Relaxed structures from a DFT study of these cases:
- the reaction N-H* + MoO2Cl2 → N-MoO2Cl* + HCl at a full inhibitor layer of acetic acid (bound by AcOH + NH2* → C2H3O2* + NH3; 4.3 per nm²), less one molecule per cell, on amorphous Si3N4 with 4.3 NH2 and 4.3 NH per nm²
- MoO2Cl2 adsorbed on a full inhibitor layer of acetic acid (bound by AcOH + NH2* → C2H3O2* + NH3; 4.3 per nm²), less one molecule per cell, on amorphous Si3N4 with 4.3 NH2 and 4.3 NH per nm²
- the reaction [C2H3O2]* + MoO2Cl2 → Cl* + [C2H3O2]MoO2Cl at a full inhibitor layer of acetic acid (bound by AcOH + NH2* → C2H3O2* + NH3; 4.3 per nm²), less one molecule per cell, on amorphous Si3N4 with 4.3 NH2 and 4.3 NH per nm²
- the reaction [C2H3O2]* + MoO2Cl2 → Cl* + [C2H3O2]MoO2Cl at a full inhibitor layer of acetic acid (bound by AcOH + NH2* → C2H3O2* + NH3; 4.3 per nm²) on amorphous Si3N4 with 4.3 NH2 and 4.3 NH per nm²
- the reaction N-H* + MoO2Cl2 → N-MoO2Cl* + HCl at a full inhibitor layer of acetic acid (bound by AcOH + NH2* → C2H3O2* + NH3; 4.3 per nm²) on amorphous Si3N4 with 4.3 NH2 and 4.3 NH per nm²
- MoO2Cl2 adsorbed on a full inhibitor layer of acetic acid (bound by AcOH + NH2* → C2H3O2* + NH3; 4.3 per nm²) on amorphous Si3N4 with 4.3 NH2 and 4.3 NH per nm²

They can include metastable forms and reference structures, such as a clean host or a free molecule. Learned potentials proposed many of the starting structures, and made any amorphous part.

A slab (C10Cl2H33MoN41O12Si31), relaxed in r2SCAN+rVV10 with the first 39 atoms held:
130
Lattice="10.7284 0 0 0.5929 10.8538 0 0 0 25" pbc="T T F"
H 2.188 4.547 6
H 5.754 2.33 6.18
H 10.494 4.261 6.169
H 3.997 7.335 6.398
H 6.981 8.052 6.418
H 3.483 2.948 6.589
H 6.258 10.457 6.727
H 5.228 4.859 6.786
Si 1.007 4.577 6.898
H 1.956 8.568 7.009
H 10.335 1.802 7.179
N 3.734 6.919 7.282
Si 5.192 1.868 7.478
N 3.711 2.662 7.536
N 8.811 6.255 7.483
H 2.967 10.382 7.474
N 5.474 0.144 7.553
H 8.732 0.884 7.606
H 11.187 8.916 7.608
N 0.959 6.191 7.706
Si 7.428 7.49 7.714
N 8.138 0.096 7.828
Si 4.791 5.75 7.882
Si 2.231 7.385 7.867
N 10.335 8.554 8.019
N 1.193 3.546 8.275
Si 10.277 6.88 8.401
N 3.258 10.443 8.433
Si 10.619 2.415 8.501
N 6.178 6.616 8.522
Si 6.697 0.455 8.707
N 6.376 2.136 8.839
Si 2.889 3.427 8.774
Si 9.291 9.658 8.783
Si 8.696 4.95 8.914
N 7.897 8.588 8.904
N 9.094 3.269 8.985
N 3.942 4.813 9.137
N 2.371 7.853 9.543
Si 2.259 0.792 9.623
N 0.538 1.146 9.579
Si 3.484 9.261 9.636
Si 7.489 3.037 9.845
N 9.793 5.963 9.787
N 7.272 4.747 9.885
N 3.085 2.259 9.988
N 4.977 8.636 10.009
Si 6.632 8.927 10.029
Si 6.417 6.202 10.214
N 7.111 10.533 10.34
N 9.655 10.509 10.312
Si 3.942 5.072 10.832
N 3.393 10.549 10.823
Si 10.508 0.287 10.914
Si 1.99 7.041 11.079
N 7.008 7.607 11.106
N 5.007 6.282 11.233
N 2.305 5.318 11.257
Si 10.029 5.738 11.447
N 7.765 2.496 11.477
Si 8.429 10.309 11.508
Si 3.67 2.445 11.608
N 4.67 3.781 11.634
Si 4.732 7.938 11.635
N 0.401 7.036 11.708
N 0.934 9.713 11.691
N 10.516 4.108 11.815
N 3.039 7.987 12.119
N 4.742 1.247 12.165
N 10.454 1.377 12.293
Si 9.404 2.774 12.288
Si 1.445 4.225 12.321
N 8.984 8.826 12.328
Si 4.367 10.71 12.284
Si 10.639 8.526 12.371
Si 6.439 1.713 12.534
N 2.207 2.687 12.536
N 8.729 6.024 12.518
Si 7.935 7.499 12.518
H 4.928 4.085 12.572
N 5.217 9.274 12.637
Si 2.173 9.35 12.824
N 7.329 0.311 12.864
Si 1.27 1.4 13.213
H 8.539 5.366 13.267
N 2.905 10.835 13.325
H 5.86 9.273 13.415
H 7.675 0.082 13.79
O 9.033 3.266 13.813
O 6.239 2.707 13.855
O 1.385 4.913 13.872
O 7.051 7.706 13.911
N 0.943 8.541 13.877
O 3.605 5.228 14.061
H 1.241 7.594 14.104
C 2.503 5.236 14.561
O 0.728 1.704 14.756
O 6.963 5.64 14.79
C 6.669 6.806 14.855
O 9.908 10.298 14.882
O 5.441 0.968 15.045
C 5.709 2.142 14.993
C 8.913 2.918 15.12
O 8.437 1.879 15.481
H 4.966 7.894 15.504
O 9.833 7.638 15.622
O 2.639 2.468 15.656
H 4.935 3.972 15.714
C 1.528 2.028 15.807
H 10.441 4.235 15.775
H 8.831 4.921 15.812
Mo 10.669 9.105 15.797
C 5.871 7.456 15.934
C 9.4 4.012 16.013
C 2.232 5.6 15.986
C 5.528 3.136 16.085
H 1.22 5.975 16.131
H 2.964 6.326 16.329
H 6.501 3.536 16.368
H 6.444 8.277 16.369
Cl 2.217 9.159 16.434
H 2.356 4.685 16.572
H 5.608 6.726 16.695
H 5.042 2.657 16.928
H 10.553 1.539 17.04
C 0.878 1.79 17.133
H 9.292 3.723 17.055
H 1.401 0.962 17.615
H 1.013 2.671 17.761
Cl 10.103 9.706 17.941

A slab (C10H33N41O10Si31), relaxed in r2SCAN+rVV10 with the first 39 atoms held:
125
Lattice="10.7284 0 0 0.5929 10.8538 0 0 0 25" pbc="T T F"
H 2.188 4.547 6
H 5.754 2.33 6.18
H 10.494 4.261 6.169
H 3.997 7.335 6.398
H 6.981 8.052 6.418
H 3.483 2.948 6.589
H 6.258 10.457 6.727
H 5.228 4.859 6.786
Si 1.007 4.577 6.898
H 1.956 8.568 7.009
H 10.335 1.802 7.179
N 3.734 6.919 7.282
Si 5.192 1.868 7.478
N 3.711 2.662 7.536
N 8.811 6.255 7.483
H 2.967 10.382 7.474
N 5.474 0.144 7.553
H 8.732 0.884 7.606
H 11.187 8.916 7.608
N 0.959 6.191 7.706
Si 7.428 7.49 7.714
N 8.138 0.096 7.828
Si 4.791 5.75 7.882
Si 2.231 7.385 7.867
N 10.335 8.554 8.019
N 1.193 3.546 8.275
Si 10.277 6.88 8.401
N 3.258 10.443 8.433
Si 10.619 2.415 8.501
N 6.178 6.616 8.522
Si 6.697 0.455 8.707
N 6.376 2.136 8.839
Si 2.889 3.427 8.774
Si 9.291 9.658 8.783
Si 8.696 4.95 8.914
N 7.897 8.588 8.904
N 9.094 3.269 8.985
N 3.942 4.813 9.137
N 2.371 7.853 9.543
Si 2.261 0.793 9.617
N 0.538 1.143 9.572
Si 3.484 9.26 9.635
Si 7.493 3.037 9.838
N 9.795 5.962 9.791
N 7.269 4.744 9.88
N 3.082 2.263 9.989
N 4.978 8.629 10.013
Si 6.633 8.92 10.032
Si 6.419 6.2 10.213
N 7.105 10.53 10.344
N 9.643 10.509 10.314
Si 3.932 5.091 10.83
N 3.417 10.559 10.81
Si 10.516 0.261 10.9
Si 1.968 7.066 11.102
N 7.043 7.59 11.085
N 5.011 6.289 11.239
N 2.299 5.334 11.272
N 7.774 2.501 11.475
Si 10.029 5.746 11.453
Si 8.423 10.297 11.513
Si 3.669 2.455 11.603
N 4.66 3.797 11.633
Si 4.707 7.942 11.638
N 0.962 9.686 11.625
N 0.385 7.046 11.748
N 10.507 4.103 11.818
N 3.036 7.996 12.137
N 4.749 1.263 12.162
N 10.465 1.36 12.281
Si 9.417 2.76 12.276
Si 1.438 4.229 12.321
Si 4.38 10.712 12.26
Si 10.653 8.559 12.434
N 8.978 8.834 12.36
Si 6.443 1.717 12.503
N 2.217 2.698 12.545
N 8.708 5.996 12.515
Si 7.943 7.491 12.502
H 4.917 4.101 12.569
N 5.247 9.281 12.606
Si 2.147 9.362 12.844
N 7.3 0.303 12.863
Si 1.28 1.391 13.19
N 2.936 10.843 13.31
H 8.697 5.454 13.373
H 5.81 9.245 13.442
H 7.737 0.201 13.772
O 6.28 2.729 13.829
O 9.081 3.167 13.854
O 1.306 4.928 13.862
O 6.982 7.606 13.869
N 0.881 8.782 13.879
O 3.505 5.252 14.175
C 2.361 5.332 14.575
H 0.987 8.076 14.592
O 0.813 1.734 14.73
C 5.7 2.253 14.972
C 6.948 6.896 15.014
O 5.355 1.104 15.092
C 9.012 2.555 15.059
O 8.606 1.431 15.217
O 7.778 6.067 15.301
H 4.862 7.012 15.28
H 4.827 4.052 15.632
C 1.597 1.758 15.847
C 5.763 7.264 15.846
H 10.456 3.846 15.917
C 1.987 5.883 15.918
C 5.553 3.322 16
H 0.934 6.158 15.966
H 5.756 8.34 16.027
O 2.292 2.704 16.108
H 6.498 3.849 16.133
H 2.409 10.541 16.105
C 9.465 3.461 16.158
H 8.799 4.322 16.217
H 2.624 6.731 16.164
C 1.425 0.532 16.678
H 2.172 5.096 16.652
H 0.361 0.342 16.828
H 5.778 6.717 16.784
H 5.2 2.891 16.932
H 9.477 2.922 17.102
H 1.953 0.627 17.622

A slab (C10Cl2H33MoN41O12Si31), relaxed in r2SCAN+rVV10 with the first 39 atoms held:
130
Lattice="10.7284 0 0 0.5929 10.8538 0 0 0 25" pbc="T T F"
H 2.188 4.547 6
H 5.754 2.33 6.18
H 10.494 4.261 6.169
H 3.997 7.335 6.398
H 6.981 8.052 6.418
H 3.483 2.948 6.589
H 6.258 10.457 6.727
H 5.228 4.859 6.786
Si 1.007 4.577 6.898
H 1.956 8.568 7.009
H 10.335 1.802 7.179
N 3.734 6.919 7.282
Si 5.192 1.868 7.478
N 3.711 2.662 7.536
N 8.811 6.255 7.483
H 2.967 10.382 7.474
N 5.474 0.144 7.553
H 8.732 0.884 7.606
H 11.187 8.916 7.608
N 0.959 6.191 7.706
Si 7.428 7.49 7.714
N 8.138 0.096 7.828
Si 4.791 5.75 7.882
Si 2.231 7.385 7.867
N 10.335 8.554 8.019
N 1.193 3.546 8.275
Si 10.277 6.88 8.401
N 3.258 10.443 8.433
Si 10.619 2.415 8.501
N 6.178 6.616 8.522
Si 6.697 0.455 8.707
N 6.376 2.136 8.839
Si 2.889 3.427 8.774
Si 9.291 9.658 8.783
Si 8.696 4.95 8.914
N 7.897 8.588 8.904
N 9.094 3.269 8.985
N 3.942 4.813 9.137
N 2.371 7.853 9.543
Si 2.275 0.8 9.618
N 0.553 1.155 9.573
Si 3.48 9.265 9.639
Si 7.487 3.034 9.842
N 9.797 5.962 9.793
N 7.273 4.745 9.893
N 3.102 2.266 9.989
N 4.977 8.643 10.021
Si 6.634 8.921 10.036
Si 6.411 6.199 10.213
N 7.114 10.531 10.333
N 9.659 10.534 10.298
Si 3.931 5.079 10.833
N 3.418 10.564 10.814
Si 10.531 0.275 10.894
Si 1.978 7.049 11.091
N 7.02 7.587 11.093
N 4.994 6.292 11.224
N 2.29 5.317 11.263
N 7.76 2.478 11.474
Si 10.024 5.743 11.46
Si 8.437 10.325 11.489
Si 3.684 2.444 11.611
Si 4.706 7.942 11.635
N 0.972 9.681 11.603
N 4.66 3.799 11.655
N 0.396 7.039 11.739
N 10.5 4.099 11.819
N 3.025 7.991 12.127
N 4.753 1.247 12.172
N 10.472 1.353 12.287
Si 9.407 2.74 12.278
Si 1.432 4.206 12.306
Si 10.634 8.558 12.346
N 8.978 8.835 12.28
Si 4.377 10.703 12.274
Si 6.454 1.689 12.542
N 2.215 2.68 12.526
N 8.74 6.045 12.55
Si 7.926 7.518 12.51
H 4.969 4.105 12.575
N 5.269 9.275 12.607
Si 2.153 9.345 12.835
N 7.403 0.333 12.867
Si 1.285 1.391 13.21
H 8.458 5.313 13.19
N 2.91 10.823 13.314
H 5.576 9.177 13.567
O 9.009 3.243 13.798
H 8.096 10.767 13.783
O 6.248 2.649 13.899
O 1.371 4.777 13.914
N 0.836 8.716 13.865
O 7.163 7.756 13.972
O 3.432 5.63 14.075
C 2.419 5.195 14.612
O 6.53 5.691 14.559
O 0.729 1.76 14.735
H 3.794 6.997 14.84
C 6.822 6.818 14.885
O 5.52 0.828 15.008
C 5.767 2.008 15.014
C 8.858 2.819 15.077
O 8.614 1.687 15.382
O 9.294 9.618 15.407
Cl 3.802 8.186 15.471
Mo 10.868 9.027 15.602
O 2.75 2.05 15.651
C 1.559 1.929 15.794
H 9.88 4.556 15.767
H 5.532 3.948 15.893
H 8.128 4.627 15.868
C 8.992 3.975 16.017
C 2.298 5.084 16.09
C 5.638 2.908 16.195
C 6.911 7.323 16.285
H 6.676 8.383 16.339
H 2.972 4.28 16.395
H 1.288 4.848 16.399
O 1.104 10.148 16.419
H 2.631 6.007 16.562
H 7.949 7.199 16.61
H 4.801 2.565 16.796
H 6.552 2.802 16.783
H 6.264 6.739 16.935
Cl 10.64 7.143 16.884
H 10.555 1.658 17.042
H 9.022 3.633 17.048
C 0.853 1.999 17.112
H 0.886 3.029 17.471
H 1.405 1.386 17.822

A slab (C10ClH32MoN41O12Si31), relaxed in r2SCAN+rVV10 with the first 39 atoms held:
128
Lattice="10.7284 0 0 0.5929 10.8538 0 0 0 25" pbc="T T F"
H 2.188 4.547 6
H 5.754 2.33 6.18
H 10.494 4.261 6.169
H 3.997 7.335 6.398
H 6.981 8.052 6.418
H 3.483 2.948 6.589
H 6.258 10.457 6.727
H 5.228 4.859 6.786
Si 1.007 4.577 6.898
H 1.956 8.568 7.009
H 10.335 1.802 7.179
N 3.734 6.919 7.282
Si 5.192 1.868 7.478
N 3.711 2.662 7.536
N 8.811 6.255 7.483
H 2.967 10.382 7.474
N 5.474 0.144 7.553
H 8.732 0.884 7.606
H 11.187 8.916 7.608
N 0.959 6.191 7.706
Si 7.428 7.49 7.714
N 8.138 0.096 7.828
Si 4.791 5.75 7.882
Si 2.231 7.385 7.867
N 10.335 8.554 8.019
N 1.193 3.546 8.275
Si 10.277 6.88 8.401
N 3.258 10.443 8.433
Si 10.619 2.415 8.501
N 6.178 6.616 8.522
Si 6.697 0.455 8.707
N 6.376 2.136 8.839
Si 2.889 3.427 8.774
Si 9.291 9.658 8.783
Si 8.696 4.95 8.914
N 7.897 8.588 8.904
N 9.094 3.269 8.985
N 3.942 4.813 9.137
N 2.371 7.853 9.543
Si 2.267 0.794 9.62
N 0.545 1.153 9.574
Si 3.48 9.261 9.638
Si 7.487 3.036 9.847
N 9.796 5.962 9.793
N 7.273 4.747 9.888
N 3.093 2.257 9.982
N 4.973 8.631 10.012
Si 6.626 8.924 10.026
Si 6.411 6.199 10.214
N 7.103 10.532 10.334
N 9.647 10.534 10.301
Si 3.939 5.07 10.834
N 3.407 10.555 10.821
Si 10.515 0.284 10.894
Si 1.989 7.043 11.088
N 7.003 7.602 11.102
N 5.002 6.282 11.234
N 2.3 5.317 11.256
N 7.765 2.49 11.482
Si 10.036 5.739 11.457
Si 8.424 10.319 11.493
Si 3.677 2.44 11.6
N 4.68 3.775 11.622
Si 4.724 7.937 11.641
N 0.965 9.687 11.589
N 0.404 7.041 11.727
N 10.52 4.107 11.835
N 3.032 7.989 12.132
N 4.744 1.244 12.169
N 10.457 1.355 12.294
Si 9.411 2.761 12.287
Si 1.455 4.224 12.333
Si 10.639 8.555 12.331
N 8.984 8.832 12.285
Si 4.368 10.705 12.284
Si 6.44 1.702 12.536
N 2.21 2.678 12.521
N 8.736 6.031 12.527
Si 7.941 7.506 12.501
H 4.921 4.082 12.564
N 5.216 9.27 12.642
Si 2.15 9.355 12.808
N 7.329 0.3 12.862
Si 1.278 1.398 13.208
H 8.535 5.372 13.272
N 2.899 10.825 13.322
H 5.897 9.289 13.387
H 7.624 0.034 13.797
O 9.049 3.251 13.822
O 6.248 2.676 13.877
O 1.441 4.882 13.898
O 7.095 7.742 13.915
N 0.845 8.716 13.856
O 3.671 5.175 13.967
C 2.598 5.176 14.529
O 0.744 1.724 14.751
O 6.931 5.688 14.804
C 6.686 6.865 14.863
O 5.414 0.924 15.025
C 5.716 2.091 15.001
C 8.883 2.76 15.076
O 8.519 1.642 15.308
O 9.298 9.805 15.327
H 5.046 8.043 15.515
Mo 10.751 8.965 15.547
O 2.68 2.483 15.598
C 1.565 2.064 15.779
H 5.469 4.055 15.797
H 10.161 4.234 15.904
C 5.925 7.555 15.945
H 8.453 4.617 15.974
C 2.443 5.542 15.969
C 5.615 3.036 16.147
C 9.175 3.809 16.094
H 2.453 6.632 16.053
H 1.513 5.178 16.394
H 6.544 8.346 16.374
H 3.297 5.15 16.516
Cl 10.101 6.989 16.484
O 1.073 9.814 16.569
H 6.559 2.991 16.694
H 5.624 6.842 16.707
H 4.811 2.71 16.799
H 10.644 1.541 17.066
C 0.944 1.882 17.127
H 9.114 3.394 17.096
H 1.533 1.136 17.662
H 1.019 2.82 17.679

A slab (C8ClH30N41O8Si31), relaxed in r2SCAN+rVV10 with the first 39 atoms held:
119
Lattice="10.7284 0 0 0.5929 10.8538 0 0 0 25" pbc="T T F"
H 2.188 4.547 6
H 5.754 2.33 6.18
H 10.494 4.261 6.169
H 3.997 7.335 6.398
H 6.981 8.052 6.418
H 3.483 2.948 6.589
H 6.258 10.457 6.727
H 5.228 4.859 6.786
Si 1.007 4.577 6.898
H 1.956 8.568 7.009
H 10.335 1.802 7.179
N 3.734 6.919 7.282
Si 5.192 1.868 7.478
N 3.711 2.662 7.536
N 8.811 6.255 7.483
H 2.967 10.382 7.474
N 5.474 0.144 7.553
H 8.732 0.884 7.606
H 11.187 8.916 7.608
N 0.959 6.191 7.706
Si 7.428 7.49 7.714
N 8.138 0.096 7.828
Si 4.791 5.75 7.882
Si 2.231 7.385 7.867
N 10.335 8.554 8.019
N 1.193 3.546 8.275
Si 10.277 6.88 8.401
N 3.258 10.443 8.433
Si 10.619 2.415 8.501
N 6.178 6.616 8.522
Si 6.697 0.455 8.707
N 6.376 2.136 8.839
Si 2.889 3.427 8.774
Si 9.291 9.658 8.783
Si 8.696 4.95 8.914
N 7.897 8.588 8.904
N 9.094 3.269 8.985
N 3.942 4.813 9.137
N 2.371 7.853 9.543
Si 2.258 0.793 9.618
N 0.535 1.148 9.587
Si 3.485 9.26 9.635
Si 7.493 3.037 9.836
N 9.799 5.96 9.787
N 7.268 4.742 9.877
N 3.08 2.264 9.989
N 4.979 8.631 10.022
Si 6.636 8.916 10.036
Si 6.42 6.198 10.212
N 7.109 10.528 10.343
N 9.647 10.511 10.32
Si 3.932 5.093 10.828
N 3.418 10.558 10.805
Si 10.52 0.26 10.919
Si 1.963 7.069 11.105
N 7.055 7.58 11.076
N 5.01 6.291 11.236
N 2.298 5.336 11.27
Si 10.028 5.746 11.447
N 7.773 2.499 11.475
Si 8.425 10.294 11.516
Si 3.672 2.454 11.6
N 4.659 3.8 11.634
Si 4.697 7.939 11.641
N 0.961 9.679 11.629
N 10.508 4.099 11.813
N 11.109 7.046 11.753
N 3.031 7.992 12.144
N 4.751 1.26 12.151
N 10.477 1.36 12.32
Si 9.418 2.76 12.283
Si 1.437 4.229 12.312
Si 4.385 10.706 12.25
Si 10.646 8.558 12.449
N 8.969 8.832 12.374
Si 6.445 1.714 12.499
N 2.222 2.701 12.549
N 8.697 5.983 12.499
Si 7.937 7.485 12.501
H 4.916 4.105 12.569
N 5.267 9.278 12.595
N 7.325 0.319 12.86
Si 2.142 9.359 12.856
Si 1.309 1.39 13.226
N 2.947 10.832 13.302
H 8.756 5.452 13.36
H 5.682 9.202 13.511
H 7.67 0.133 13.792
O 6.24 2.712 13.842
O 9.048 3.228 13.838
O 6.929 7.518 13.848
O 1.3 4.926 13.855
N 0.871 8.796 13.884
O 3.496 5.224 14.221
C 2.345 5.275 14.607
H 0.939 8.156 14.659
O 5.365 1.008 15.034
C 5.652 2.175 14.951
C 8.828 2.694 15.063
C 7.291 7.171 15.099
Cl 0.958 1.837 15.204
O 8.48 1.559 15.251
O 8.429 6.891 15.394
H 4.724 3.957 15.615
H 5.322 6.562 15.61
C 5.407 3.2 16.008
H 8.443 4.595 15.967
C 1.943 5.692 15.99
H 0.961 6.163 15.998
C 6.121 7.178 16.03
C 9.06 3.712 16.134
H 10.093 4.056 16.07
H 5.736 8.198 16.11
H 6.339 3.706 16.261
H 2.699 6.342 16.425
H 1.877 4.785 16.598
H 4.987 2.723 16.889
H 6.417 6.822 17.012
H 8.865 3.278 17.111

A molecule (C2ClH3MoO4), relaxed in r2SCAN+rVV10:
11
C2ClH3MoO4
C -1.161 0.868 1.499
C -0.338 0.283 0.418
O 0.433 0.99 -0.308
O -0.344 -0.966 0.163
H -0.738 0.56 2.458
H -2.172 0.465 1.448
H -1.167 1.952 1.436
Mo 1.107 -0.705 -1.412
O 2.736 -0.431 -1.115
O 0.719 -0.062 -2.914
Cl 0.926 -2.953 -1.671

A slab (C8Cl2H32MoN42O10Si31), relaxed in r2SCAN+rVV10 with the first 39 atoms held:
126
Lattice="10.7284 0 0 0.5929 10.8538 0 0 0 25" pbc="T T F"
H 2.188 4.547 6
H 5.754 2.33 6.18
H 10.494 4.261 6.169
H 3.997 7.335 6.398
H 6.981 8.052 6.418
H 3.483 2.948 6.589
H 6.258 10.457 6.727
H 5.228 4.859 6.786
Si 1.007 4.577 6.898
H 1.956 8.568 7.009
H 10.335 1.802 7.179
N 3.734 6.919 7.282
Si 5.192 1.868 7.478
N 3.711 2.662 7.536
N 8.811 6.255 7.483
H 2.967 10.382 7.474
N 5.474 0.144 7.553
H 8.732 0.884 7.606
H 11.187 8.916 7.608
N 0.959 6.191 7.706
Si 7.428 7.49 7.714
N 8.138 0.096 7.828
Si 4.791 5.75 7.882
Si 2.231 7.385 7.867
N 10.335 8.554 8.019
N 1.193 3.546 8.275
Si 10.277 6.88 8.401
N 3.258 10.443 8.433
Si 10.619 2.415 8.501
N 6.178 6.616 8.522
Si 6.697 0.455 8.707
N 6.376 2.136 8.839
Si 2.889 3.427 8.774
Si 9.291 9.658 8.783
Si 8.696 4.95 8.914
N 7.897 8.588 8.904
N 9.094 3.269 8.985
N 3.942 4.813 9.137
N 2.371 7.853 9.543
Si 2.258 0.791 9.622
N 0.537 1.14 9.57
Si 3.486 9.26 9.634
Si 7.488 3.038 9.844
N 9.794 5.964 9.789
N 7.271 4.747 9.881
N 3.085 2.257 9.987
N 4.977 8.634 10.022
Si 6.634 8.92 10.033
Si 6.419 6.2 10.214
N 7.105 10.53 10.338
N 9.651 10.508 10.316
Si 3.942 5.077 10.831
N 3.396 10.547 10.822
Si 10.508 0.292 10.913
Si 1.984 7.047 11.085
N 7.029 7.595 11.099
N 5.009 6.285 11.237
N 2.307 5.327 11.261
Si 10.036 5.73 11.447
N 7.75 2.501 11.477
Si 8.421 10.308 11.507
Si 3.671 2.448 11.606
N 4.672 3.784 11.629
Si 4.718 7.936 11.644
N 0.399 7.041 11.723
N 0.934 9.708 11.673
N 10.523 4.106 11.82
N 3.029 7.987 12.134
N 4.74 1.249 12.171
N 10.479 1.376 12.286
Si 9.392 2.768 12.339
Si 1.446 4.228 12.319
Si 4.371 10.708 12.279
Si 10.628 8.536 12.369
N 8.971 8.832 12.351
Si 6.439 1.719 12.518
N 2.22 2.698 12.539
N 8.728 6.006 12.512
Si 7.935 7.483 12.518
H 4.906 4.089 12.573
N 5.231 9.272 12.631
Si 2.165 9.362 12.818
N 7.308 0.309 12.857
Si 1.282 1.408 13.202
N 2.908 10.838 13.322
H 8.688 5.447 13.359
H 5.79 9.234 13.471
H 7.629 0.048 13.779
O 6.201 2.718 13.846
N 8.966 3.038 13.948
O 1.396 4.922 13.872
O 7.029 7.612 13.911
N 0.911 8.607 13.892
O 3.618 5.209 14.093
H 1.185 7.669 14.181
H 8.125 3.498 14.252
C 2.502 5.252 14.564
O 0.751 1.785 14.741
H 9.518 2.638 14.688
O 9.921 10.555 14.883
C 5.788 2.156 15.026
O 7.391 5.677 15.014
C 6.911 6.781 14.982
O 5.624 0.967 15.138
O 2.722 2.402 15.635
O 9.734 7.892 15.626
H 4.998 3.988 15.734
H 5.198 7.835 15.687
C 1.543 2.2 15.763
Mo 10.641 9.315 15.778
C 2.211 5.671 15.972
C 5.625 3.174 16.1
H 1.154 5.88 16.131
C 6.131 7.425 16.079
H 2.819 6.536 16.233
H 6.6 3.607 16.334
Cl 2.172 9.378 16.436
H 6.709 8.265 16.473
H 2.513 4.846 16.621
H 10.731 3.175 16.854
H 5.933 6.708 16.87
C 0.752 2.396 17.017
H 5.186 2.708 16.977
H 0.217 1.479 17.268
H 1.409 2.678 17.835
Cl 10.072 9.953 17.92

A slab (C8H32N42O8Si31), relaxed in r2SCAN+rVV10 with the first 39 atoms held:
121
Lattice="10.7284 0 0 0.5929 10.8538 0 0 0 25" pbc="T T F"
H 2.188 4.547 6
H 5.754 2.33 6.18
H 10.494 4.261 6.169
H 3.997 7.335 6.398
H 6.981 8.052 6.418
H 3.483 2.948 6.589
H 6.258 10.457 6.727
H 5.228 4.859 6.786
Si 1.007 4.577 6.898
H 1.956 8.568 7.009
H 10.335 1.802 7.179
N 3.734 6.919 7.282
Si 5.192 1.868 7.478
N 3.711 2.662 7.536
N 8.811 6.255 7.483
H 2.967 10.382 7.474
N 5.474 0.144 7.553
H 8.732 0.884 7.606
H 11.187 8.916 7.608
N 0.959 6.191 7.706
Si 7.428 7.49 7.714
N 8.138 0.096 7.828
Si 4.791 5.75 7.882
Si 2.231 7.385 7.867
N 10.335 8.554 8.019
N 1.193 3.546 8.275
Si 10.277 6.88 8.401
N 3.258 10.443 8.433
Si 10.619 2.415 8.501
N 6.178 6.616 8.522
Si 6.697 0.455 8.707
N 6.376 2.136 8.839
Si 2.889 3.427 8.774
Si 9.291 9.658 8.783
Si 8.696 4.95 8.914
N 7.897 8.588 8.904
N 9.094 3.269 8.985
N 3.942 4.813 9.137
N 2.371 7.853 9.543
Si 2.257 0.795 9.617
N 0.538 1.139 9.565
Si 3.48 9.262 9.638
Si 7.488 3.034 9.837
N 9.801 5.958 9.78
N 7.273 4.744 9.889
N 3.079 2.266 9.996
N 4.978 8.64 10.02
Si 6.635 8.924 10.033
Si 6.422 6.203 10.213
N 7.112 10.533 10.346
N 9.652 10.504 10.313
Si 3.938 5.088 10.83
N 3.407 10.561 10.814
Si 10.52 0.268 10.908
Si 1.969 7.072 11.103
N 7.037 7.596 11.086
N 5.015 6.289 11.241
N 2.311 5.341 11.281
Si 10.041 5.747 11.439
N 7.746 2.466 11.463
Si 8.438 10.303 11.512
Si 3.662 2.451 11.614
N 4.659 3.792 11.64
Si 4.706 7.945 11.635
N 0.95 9.692 11.649
N 11.111 7.054 11.727
N 10.53 4.106 11.788
N 3.037 7.999 12.14
N 4.736 1.254 12.187
N 10.47 1.38 12.261
Si 9.405 2.787 12.296
Si 1.441 4.225 12.302
Si 4.355 10.707 12.272
Si 10.646 8.552 12.444
N 8.965 8.835 12.374
Si 6.443 1.695 12.488
N 8.731 6.013 12.499
Si 7.939 7.485 12.501
N 2.22 2.699 12.568
H 4.908 4.1 12.576
N 5.255 9.285 12.61
N 7.38 0.346 12.875
Si 2.131 9.354 12.866
Si 1.255 1.399 13.208
H 8.556 5.323 13.222
N 2.912 10.842 13.327
H 5.678 9.196 13.522
O 6.253 2.689 13.849
H 8.043 10.775 13.788
N 9.011 3.289 13.87
O 1.286 4.912 13.861
O 6.989 7.565 13.887
N 0.885 8.722 13.878
O 3.483 5.171 14.242
H 8.102 3.225 14.293
H 9.642 3.902 14.36
C 2.331 5.226 14.623
H 0.995 8.012 14.585
O 0.867 1.913 14.75
C 5.761 2.159 15.002
C 6.872 6.758 14.963
O 5.553 0.977 15.137
O 9.942 0.458 15.244
O 7.587 5.808 15.173
H 4.814 7.134 15.276
C 10.61 1.411 15.537
H 4.811 3.931 15.66
C 5.745 7.198 15.844
C 5.536 3.207 16.041
C 1.936 5.612 16.018
H 0.943 6.058 16.049
H 5.889 8.239 16.139
H 6.46 3.765 16.213
H 2.678 6.279 16.451
H 10.316 3.241 16.598
H 1.907 4.698 16.617
H 5.685 6.559 16.72
C 10.493 2.187 16.816
H 5.183 2.747 16.959
H 9.681 1.788 17.416
H 0.705 2.12 17.367
